Relaxed structures from a DFT study of these cases:
- an O vacancy near the interface of amorphous Al2O3 on bixbyite In2O3(001)
- an O vacancy with added F near the interface of amorphous Al2O3 on bixbyite In2O3(001)

They can include metastable forms and reference structures, such as a clean host or a free molecule. Learned potentials proposed many of the starting structures, and made any amorphous part.

A periodic cell (Al44FIn48O138, charge -1), relaxed in HSE06:
231
Lattice="10.1571 0 0 0 10.1571 0 0 0 26.5713" pbc="T T T"
O 6.546 3.985 0.145
O 2.001 4.64 0.317
O 3.837 9.427 0.281
In 2.631 7.739 0.93
In 0.076 4.912 1.036
In 7.886 2.639 1.107
In 2.693 2.789 1.131
In 0.193 9.806 1.063
In 5.238 0.531 1.206
In 5.266 5.375 1.163
In 7.564 7.718 1.153
O 9.293 1.197 2.112
O 6.257 9.063 2.129
O 4.175 3.996 2.223
O 1.119 6.394 2.18
O 3.954 6.754 2.29
O 1.688 9.139 2.426
O 3.632 1.313 2.511
O 8.74 4.098 2.475
O 6.723 6.287 2.499
O 9.027 8.635 2.489
O 6.471 1.691 2.609
O 1.369 3.56 2.644
In 7.785 0.097 3.314
In 2.606 5.203 3.269
In 0.447 7.74 3.648
In 5.474 7.717 3.635
In 9.964 2.647 3.66
In 4.888 2.65 3.724
In 2.64 0.14 3.964
In 7.763 5.197 4.022
O 3.983 8.7 4.744
O 1.327 1.682 4.836
O 6.414 3.654 4.814
O 9.075 6.78 4.804
O 6.759 9.163 4.847
O 8.72 1.251 4.864
O 3.631 4.117 4.893
O 1.713 6.327 4.882
O 9.184 4.015 5.248
O 6.294 6.416 5.22
O 1.232 9.093 5.21
O 4.076 1.314 5.258
In 0.134 0.483 6.21
In 2.669 2.693 6.207
In 7.758 2.682 6.208
In 5.194 4.879 6.212
In 0.137 5.569 6.206
In 2.653 7.758 6.197
In 7.728 7.76 6.192
In 5.21 9.949 6.184
O 6.32 1.348 7.172
O 1.255 4.041 7.205
O 4.083 6.425 7.195
O 9.159 9.111 7.168
O 6.782 4.116 7.55
O 3.627 9.192 7.535
O 1.701 1.278 7.581
O 9.102 1.722 7.635
O 8.718 6.358 7.552
O 1.319 6.806 7.643
O 6.393 8.742 7.614
O 4.009 3.655 7.663
In 7.736 0.162 8.386
In 2.671 5.242 8.424
In 4.847 7.791 8.738
In 9.938 7.786 8.746
In 0.485 2.703 8.753
In 5.566 2.707 8.76
In 2.672 0.169 9.093
In 7.755 5.25 9.081
O 6.405 6.834 9.836
O 6.788 1.298 9.926
O 4.01 1.743 9.929
O 9.113 3.678 9.868
O 1.318 8.766 9.88
O 8.716 9.22 9.922
O 1.7 4.138 9.979
O 3.623 6.394 9.961
O 1.25 1.376 10.348
O 6.361 4.079 10.298
O 9.184 6.442 10.325
O 4.08 9.165 10.306
In 5.191 0.55 11.312
In 2.673 2.704 11.339
In 7.782 2.732 11.271
In 0.138 4.9 11.301
In 5.246 5.628 11.279
In 2.678 7.838 11.296
In 7.722 7.806 11.272
In 0.114 10.011 11.289
O 4.125 4.067 12.169
O 6.29 9.163 12.215
O 9.177 1.393 12.367
O 1.234 6.451 12.358
O 6.414 1.837 12.612
O 8.756 4.142 12.645
O 6.798 6.388 12.608
O 9.096 8.788 12.623
O 1.684 9.22 12.645
O 4.027 6.899 12.684
O 3.614 1.343 12.841
O 1.358 3.678 12.75
In 7.677 0.158 13.413
In 2.732 5.299 13.402
In 4.923 2.773 13.836
In 0.403 7.788 13.8
In 9.992 2.761 13.924
In 5.514 7.77 13.931
In 7.886 5.338 14.161
In 2.545 0.106 14.279
O 3.855 4.296 14.821
O 8.936 7.007 14.868
O 6.993 8.976 14.852
O 4.171 9.111 14.969
O 1.064 1.47 15.099
O 6.728 3.611 15.065
O 8.678 1.158 15.182
O 5.801 1.299 15.173
O 6.126 6.175 15.266
O 2.161 6.322 15.267
O 9.366 4.188 15.357
O 1.098 8.978 15.405
Al 7.258 2.041 15.773
Al 8.012 8.102 15.927
Al 4.772 0.209 16.062
Al 10.151 0.219 16.097
O 3.337 1.213 16.281
Al 6.039 4.753 16.26
Al 3.099 4.968 16.302
O 1.635 3.919 16.441
Al 1.722 7.292 16.722
Al 1.915 2.138 16.773
Al 0.069 4.778 16.768
O 9.142 9.092 16.896
O 4.649 4.115 17.154
O 0.16 6.51 17.233
O 7.083 7.644 17.344
O 7.495 4.886 17.38
O 7.312 2.118 17.529
O 5.65 9.979 17.507
O 0.625 1.119 17.554
O 3.011 6.21 17.626
O 1.441 8.547 18.002
Al 9.834 8.176 18.342
Al 8.019 3.485 18.448
O 9.794 3.963 18.386
Al 7.51 6.324 18.389
O 2.425 2.848 18.52
Al 5.886 8.42 18.485
Al 4.151 3.253 18.609
Al 6.508 0.886 18.698
O 4.184 8.206 18.897
O 5.998 6.531 19.224
Al 0.744 0.733 19.309
Al 3.772 6.426 19.331
Al 2.593 8.772 19.318
O 4.988 1.834 19.352
O 8.806 6.995 19.428
Al 1.105 3.599 19.5
O 6.824 9.454 19.569
O 9.709 9.565 19.592
O 2.457 0.308 19.735
O 6.91 3.965 19.705
O 4.211 4.602 19.727
O 7.691 1.505 19.973
O 2.214 7.258 20.12
O 0.291 2.196 20.247
O 1.83 4.737 20.636
Al 5.915 5.337 20.615
Al 8.219 9.923 20.66
Al 3.975 1.021 20.781
Al 6.544 2.609 20.923
O 4.433 6.419 21.162
Al 8.524 6.867 21.246
Al 3.642 4.185 21.507
Al 1.577 6.326 21.461
O 3.089 2.413 21.552
O 5.592 1.255 21.71
Al 9.388 2.332 21.735
O 7.277 5.76 21.694
O 3.804 9.508 21.739
O 5.468 3.959 21.78
O 7.867 8.441 21.801
O 9.127 0.603 22.038
O 10.018 6.212 21.964
O 7.833 3.038 22.076
F 1.256 9.412 22.056
Al 4.022 7.753 22.227
O 0.259 3.49 22.616
O 2.428 7.207 22.773
Al 2.717 10.136 23.043
Al 1.939 2.906 23.053
Al 6.918 4.236 23.091
O 2.882 4.478 23.09
O 1.426 1.198 23.303
Al 0.066 10.129 23.308
Al 9.95 5.043 23.401
Al 6.926 8.312 23.36
Al 5.644 1.163 23.467
O 5.222 7.733 23.535
O 4.001 0.886 24.022
O 0.063 8.503 24.033
O 6.83 10.017 23.995
O 6.127 2.711 24.142
O 8.417 4.716 24.141
O 6.093 5.367 24.176
Al 1.724 7.632 24.443
O 0.867 5.894 24.541
O 7.919 7.383 24.451
O 2.49 9.254 24.532
O 9.442 0.971 24.76
O 1.663 3.209 24.811
Al 4.845 6.38 24.903
Al 2.414 4.881 25.144
Al 7.472 5.805 25.259
Al 7.899 0.313 25.365
O 3.125 6.77 25.365
Al 9.43 7.762 25.445
Al 0.449 2.146 25.516
Al 3.185 0.388 25.635
Al 5.324 3.233 25.617
O 4.219 4.626 25.621
O 6.04 6.736 26.293
O 8.564 9.12 26.349
O 4.221 1.958 26.389
O 0.86 8.074 26.389
O 1.581 1.089 26.499
O 6.919 1.147 26.511
O 8.782 6.316 26.544
O 9.615 3.136 26.567

A periodic cell (Al44FIn48O137, charge +1), relaxed in r2SCAN:
230
Lattice="10.1571 0 0 0 10.1571 0 0 0 26.5713" pbc="T T T"
O 6.474 4.041 0.11
O 1.974 4.5 0.28
O 3.887 9.478 0.352
In 2.689 7.778 0.95
In 7.883 2.709 1.107
In 0.097 4.965 1.097
In 7.616 7.769 1.145
In 0.223 9.84 1.059
In 5.303 0.584 1.244
In 2.715 2.779 1.252
In 5.375 5.45 1.283
O 9.335 1.26 2.082
O 1.221 6.448 2.136
O 6.326 9.113 2.129
O 4.213 4.045 2.224
O 4.025 6.811 2.341
O 1.738 9.189 2.404
O 3.686 1.351 2.548
O 8.747 4.146 2.477
O 6.818 6.359 2.53
O 9.093 8.676 2.463
O 6.521 1.76 2.618
O 1.385 3.653 2.684
In 7.851 0.146 3.314
In 2.678 5.264 3.316
In 0.509 7.787 3.643
In 9.993 2.69 3.679
In 5.543 7.786 3.671
In 4.948 2.703 3.761
In 2.687 0.176 3.989
In 7.825 5.253 4.063
O 1.381 1.734 4.829
O 6.474 3.709 4.824
O 9.139 6.838 4.791
O 4.035 8.759 4.755
O 6.822 9.222 4.844
O 8.767 1.296 4.864
O 3.691 4.171 4.905
O 1.762 6.387 4.877
O 6.354 6.472 5.238
O 1.282 9.138 5.204
O 4.13 1.368 5.274
O 9.246 4.062 5.256
In 0.195 0.533 6.213
In 2.722 2.741 6.219
In 7.814 2.734 6.223
In 5.258 4.931 6.236
In 0.198 5.62 6.214
In 2.709 7.811 6.206
In 7.796 7.816 6.198
In 5.27 10.008 6.194
O 6.37 1.409 7.184
O 1.314 4.093 7.208
O 4.135 6.474 7.188
O 9.229 9.158 7.16
O 8.785 6.404 7.534
O 3.687 9.246 7.537
O 1.763 1.323 7.581
O 9.161 1.771 7.63
O 6.842 4.167 7.557
O 1.392 6.856 7.649
O 6.458 8.806 7.605
O 4.063 3.697 7.678
In 7.799 0.218 8.377
In 2.731 5.283 8.433
In 0.542 2.753 8.746
In 4.914 7.831 8.714
In 10.012 7.838 8.735
In 5.621 2.755 8.775
In 2.753 0.225 9.092
In 7.828 5.295 9.073
O 9.17 3.724 9.847
O 6.476 6.877 9.765
O 6.863 1.337 9.949
O 1.4 8.821 9.882
O 8.787 9.287 9.903
O 4.073 1.792 9.967
O 1.767 4.175 10.001
O 3.697 6.424 9.966
O 1.32 1.427 10.34
O 6.406 4.109 10.311
O 9.273 6.497 10.299
O 4.171 9.194 10.31
In 7.792 7.86 11.2
In 5.287 0.566 11.288
In 7.851 2.804 11.281
In 0.208 4.944 11.298
In 5.311 5.675 11.259
In 2.745 7.872 11.28
In 0.206 10.07 11.262
In 2.697 2.736 11.361
O 4.168 4.103 12.203
O 1.327 6.491 12.313
O 6.368 9.201 12.28
O 9.295 1.482 12.358
O 6.873 6.45 12.457
O 6.511 1.814 12.646
O 8.834 4.218 12.608
O 9.183 8.853 12.56
O 4.079 6.955 12.702
O 1.782 9.277 12.687
O 1.446 3.7 12.842
O 3.676 1.321 12.871
In 7.876 0.216 13.363
In 2.816 5.337 13.42
In 4.973 2.762 13.705
In 0.519 7.852 13.74
In 5.51 7.977 13.874
In 9.988 2.796 13.984
In 8.025 5.619 14.035
In 2.624 0.14 14.357
F 6.522 4.231 14.469
O 9.029 7.269 14.777
O 4.113 4.426 14.95
O 6.949 9.5 15.048
O 1.09 1.418 15.126
O 2.084 6.232 15.229
O 6.567 6.802 15.15
O 4.138 9.069 15.157
O 8.719 1.089 15.259
O 9.264 4.289 15.263
O 1.164 8.893 15.527
O 5.871 2.218 15.569
Al 7.757 8.048 15.844
Al 10.079 0.11 16.114
Al 7.04 0.95 16.097
Al 5.733 3.966 16.101
Al 3.023 4.896 16.303
O 1.565 3.829 16.395
O 3.239 1.032 16.57
Al 1.535 7.307 16.611
Al 0.004 4.747 16.666
Al 1.805 2.034 16.82
Al 4.296 9.829 16.753
O 9.012 9.004 16.88
O 0.021 6.451 17.146
O 7.102 4.684 17.205
O 5.925 0.021 17.284
O 4.388 3.944 17.277
O 7.002 7.616 17.438
O 0.54 0.975 17.577
O 2.804 6.155 17.576
O 7.463 1.847 17.656
O 1.294 8.346 18.129
O 9.595 3.887 18.191
O 4.115 8.707 18.236
Al 7.859 3.416 18.263
Al 7.275 6.124 18.291
Al 9.637 8.02 18.303
O 2.228 2.743 18.551
Al 5.826 8.219 18.609
Al 3.96 3.057 18.7
Al 6.498 0.819 18.808
Al 2.618 8.675 19.221
Al 0.625 0.565 19.311
Al 0.807 3.522 19.322
Al 2.853 5.758 19.261
O 5.887 6.528 19.341
O 4.889 1.684 19.392
O 8.654 6.785 19.365
O 9.557 9.406 19.615
O 6.851 3.864 19.661
O 6.597 9.378 19.66
O 2.33 0.155 19.832
O 3.974 4.457 19.814
O 1.395 5.04 19.996
O 7.635 1.338 20.169
O 0.152 2.099 20.154
O 2.621 7.229 20.264
Al 5.9 5.317 20.687
Al 8.121 9.762 20.721
Al 3.925 0.936 20.85
Al 6.505 2.53 20.974
Al 8.525 6.727 21.201
Al 9.223 2.173 21.598
O 3.134 2.434 21.602
Al 3.815 4.214 21.643
O 4.49 6.056 21.618
Al 1.625 6.162 21.626
O 7.328 5.597 21.71
O 5.529 1.187 21.773
O 5.519 3.838 21.808
O 7.803 8.292 21.791
O 3.765 9.443 21.791
O 9.151 0.443 22.047
O 10.028 6.151 21.987
O 7.769 2.908 22.146
Al 3.996 7.634 22.218
O 0.113 3.345 22.471
O 2.34 4.668 22.481
Al 1.778 2.802 22.784
O 2.35 7.357 22.818
O 1.487 0.926 22.943
Al 6.974 4.196 23.125
Al 2.94 10.105 23.217
Al 0.008 0.037 23.425
Al 9.968 4.933 23.379
Al 6.918 8.271 23.388
Al 5.731 1.159 23.513
O 5.189 7.77 23.57
O 0.105 8.537 23.967
O 6.915 10.007 23.998
O 4.105 0.891 24.14
O 6.176 2.708 24.185
O 8.458 4.658 24.178
O 6.15 5.382 24.167
O 0.875 5.854 24.535
O 7.948 7.362 24.46
Al 1.744 7.682 24.542
O 1.648 3.175 24.555
O 2.488 9.324 24.674
O 9.508 1.053 24.785
Al 4.841 6.355 24.873
O 4.085 4.557 25.167
Al 2.319 4.881 25.188
Al 7.498 5.776 25.284
Al 7.941 0.356 25.384
O 3.13 6.781 25.443
Al 9.446 7.763 25.413
Al 0.481 2.267 25.565
Al 5.258 3.28 25.567
Al 3.233 0.467 25.755
O 6.016 6.722 26.291
O 0.882 8.053 26.333
O 8.624 9.151 26.313
O 4.227 2.02 26.433
O 1.607 1.184 26.514
O 6.962 1.18 26.525
O 9.606 3.242 26.552
O 8.8 6.332 26.558
